Relaxed structures: P4/nmm ZrS(001) on Fm-3m VN(100)

5 cells of ZrS(001) on 8 of VN(100), with [2-10] along [001]; the film is strained by +2.1% and +2.1% in the plane and −2.8% along its normal. The learned potential PET-MAD placed the film on the substrate, for up to three pairs of terminations. DFT then relaxed up to 6 Å on each side of the interface, with the rest of the substrate held and the rest of the film rigid, and the same atoms of each slab alone.

The interface (48 N, 30 S, 48 V and 30 Zr atoms), relaxed in r2SCAN+rVV10:
156
Lattice="5.7975 5.7975 0 -5.7975 5.7975 0 0 0 40.32" pbc="T T F"
N -2.894 2.902 6.663
N 0.005 2.902 6.663
N -5.793 5.801 6.663
N -2.894 5.801 6.663
N 0.005 5.801 6.663
N 2.903 5.801 6.663
N -2.894 8.699 6.663
N 0.005 8.699 6.663
V -1.449 1.45 6.912
V 1.45 1.45 6.912
V -4.348 4.349 6.912
V -1.449 4.349 6.912
V 1.45 4.349 6.912
V 4.349 4.349 6.912
V -1.449 7.248 6.912
V 1.45 7.248 6.912
V 0.002 2.895 8.713
V -2.897 5.794 8.713
V 0.002 5.794 8.713
V 2.901 5.794 8.713
V -2.897 8.693 8.713
V 0.002 8.693 8.713
V 2.901 8.693 8.713
V 0.002 11.591 8.713
N -1.445 1.447 8.824
N -4.344 4.346 8.824
N -1.445 4.346 8.824
N 1.453 4.346 8.824
N -4.344 7.245 8.824
N -1.445 7.245 8.824
N 1.453 7.245 8.824
N -1.445 10.143 8.824
N 0 0 10.859
V -1.449 1.449 10.859
V 1.449 1.449 10.859
N -2.899 2.899 10.859
N 0 2.899 10.859
N 2.899 2.899 10.859
V -4.348 4.348 10.859
V -1.449 4.348 10.859
V 1.449 4.348 10.859
V 4.348 4.348 10.859
N -2.899 5.798 10.859
N 0 5.798 10.859
N 2.899 5.798 10.859
V -1.449 7.247 10.859
V 1.449 7.247 10.859
N 0 8.696 10.859
V 0.032 3.085 12.813
V 0.005 5.603 12.823
V -5.625 5.797 12.807
V -3.074 5.797 12.821
V 2.932 5.986 12.804
V 2.895 8.473 12.796
V -2.725 8.714 12.812
V -0.169 8.678 12.802
N -1.327 1.458 12.93
N 1.464 1.556 12.923
N -1.562 4.329 12.862
N 1.579 4.363 12.911
N 4.366 4.445 12.924
N -1.458 7.146 12.908
N 1.346 7.234 12.924
N 1.458 10.027 12.863
N -2.865 2.877 14.91
N -0.021 2.917 14.88
V -1.485 4.388 14.882
N -5.757 5.796 14.873
N -2.923 5.829 14.9
N 0.018 5.805 14.882
N 2.896 5.821 14.916
N -0.022 8.708 14.906
V 1.454 10.127 14.878
V -1.37 1.427 15.037
V 1.419 1.506 14.987
V 1.462 4.333 14.965
V 4.35 4.401 15.034
V -1.451 7.275 14.981
V 1.449 7.261 15.017
N -2.872 8.712 14.951
V -0.002 0.01 16.801
V -0.059 3.107 16.777
V -2.849 5.794 16.794
V -0.177 5.892 16.796
V 3.043 5.965 16.822
V 0.159 8.599 16.808
V 2.878 8.585 16.819
V -2.898 8.514 16.861
N -1.514 4.366 16.994
N 1.464 10.112 16.971
N 1.442 4.433 17.062
N -1.411 10.094 17.103
N -1.316 1.546 17.233
N 1.36 1.482 17.194
N 1.474 7.113 17.234
N -1.468 7.269 17.179
Zr 1.337 5.301 19.015
Zr 0.092 1.62 19.078
Zr -1.155 10.03 19.142
S 2.37 3.002 19.998
S -0.96 4.075 20.02
S -4.555 5.225 19.985
S 0.092 7.622 19.969
S 3.584 6.408 20.103
Zr -2.224 6.484 20.372
Zr 2.46 8.701 20.414
Zr 2.528 2.774 22.549
Zr -1.226 4.027 22.543
Zr -4.343 5.361 22.516
Zr 0.102 7.61 22.521
Zr 3.457 6.621 22.62
S 0.106 1.786 22.881
S 1.265 5.204 22.92
S -2.08 6.387 22.944
S -1.062 9.973 22.919
S 2.287 8.814 22.965
S 2.432 2.936 25.264
S -1.047 4.096 25.264
S -4.525 5.255 25.264
S 3.591 6.415 25.264
S 0.113 7.574 25.264
Zr 0.112 1.778 25.759
Zr 1.272 5.257 25.759
Zr -2.207 6.416 25.759
Zr 2.431 8.735 25.759
Zr -1.047 9.895 25.759
Zr 2.432 2.935 27.909
Zr -1.046 4.095 27.909
Zr -4.525 5.254 27.909
Zr 3.592 6.413 27.909
Zr 0.113 7.573 27.909
S 0.114 1.773 28.401
S 1.274 5.252 28.401
S -2.205 6.411 28.401
S 2.433 8.73 28.401
S -1.045 9.89 28.401
S 2.432 2.922 30.692
S -1.047 4.082 30.692
S -4.526 5.241 30.692
S 3.591 6.401 30.692
S 0.113 7.56 30.692
Zr 0.111 1.761 31.321
Zr 1.27 5.24 31.321
Zr -2.208 6.399 31.321
Zr 2.43 8.718 31.321
Zr -1.049 9.878 31.321
Zr 2.424 2.912 33.293
Zr -1.055 4.071 33.293
Zr -4.533 5.231 33.293
Zr 3.583 6.39 33.293
Zr 0.105 7.55 33.293
S 0.107 1.751 33.972
S 1.266 5.229 33.972
S -2.212 6.389 33.972
S 2.426 8.708 33.972
S -1.053 9.867 33.972

The strained slab of P4/nmm ZrS(001) alone (30 S and 30 Zr atoms), relaxed in r2SCAN+rVV10:
60
Lattice="5.7975 5.7975 0 -5.7975 5.7975 0 0 0 28" pbc="T T F"
S 2.68 3.206 6.918
S -0.799 4.365 6.916
S -4.277 5.525 6.918
S 3.839 6.684 6.917
S 0.361 7.844 6.917
Zr 0.359 2.051 7.566
Zr -3.118 3.209 7.566
Zr 1.518 5.528 7.566
Zr -1.959 6.687 7.566
Zr -0.8 10.166 7.567
Zr 2.695 3.17 9.632
Zr -0.785 4.33 9.631
Zr -4.264 5.49 9.632
Zr 3.854 6.648 9.632
Zr 0.375 7.81 9.632
S 0.376 2.012 10.15
S -3.103 3.171 10.15
S 1.535 5.49 10.15
S -1.944 6.649 10.15
S -0.784 10.128 10.151
S 2.684 3.196 12.438
S -0.794 4.356 12.438
S -4.273 5.515 12.438
S 3.844 6.675 12.438
S 0.365 7.834 12.438
Zr 0.365 2.038 12.933
Zr -3.114 3.198 12.933
Zr 1.524 5.517 12.933
Zr -1.954 6.676 12.933
Zr -0.795 10.155 12.933
Zr 2.685 3.195 15.083
Zr -0.794 4.355 15.083
Zr -4.272 5.514 15.083
Zr 3.844 6.674 15.083
Zr 0.366 7.833 15.083
S 0.366 2.033 15.575
S -3.112 3.193 15.575
S 1.526 5.512 15.575
S -1.953 6.671 15.575
S -0.793 10.15 15.575
S 2.684 3.182 17.866
S -0.795 4.342 17.866
S -4.273 5.501 17.866
S 3.843 6.661 17.866
S 0.365 7.82 17.866
Zr 0.363 2.021 18.496
Zr -3.115 3.181 18.496
Zr 1.523 5.5 18.496
Zr -1.956 6.659 18.496
Zr -0.796 10.138 18.496
Zr 2.676 3.172 20.467
Zr -0.802 4.331 20.467
Zr -4.281 5.491 20.467
Zr 3.835 6.65 20.467
Zr 0.357 7.81 20.467
S 0.359 2.011 21.147
S -3.119 3.171 21.147
S 1.519 5.49 21.147
S -1.96 6.649 21.147
S -0.8 10.128 21.147
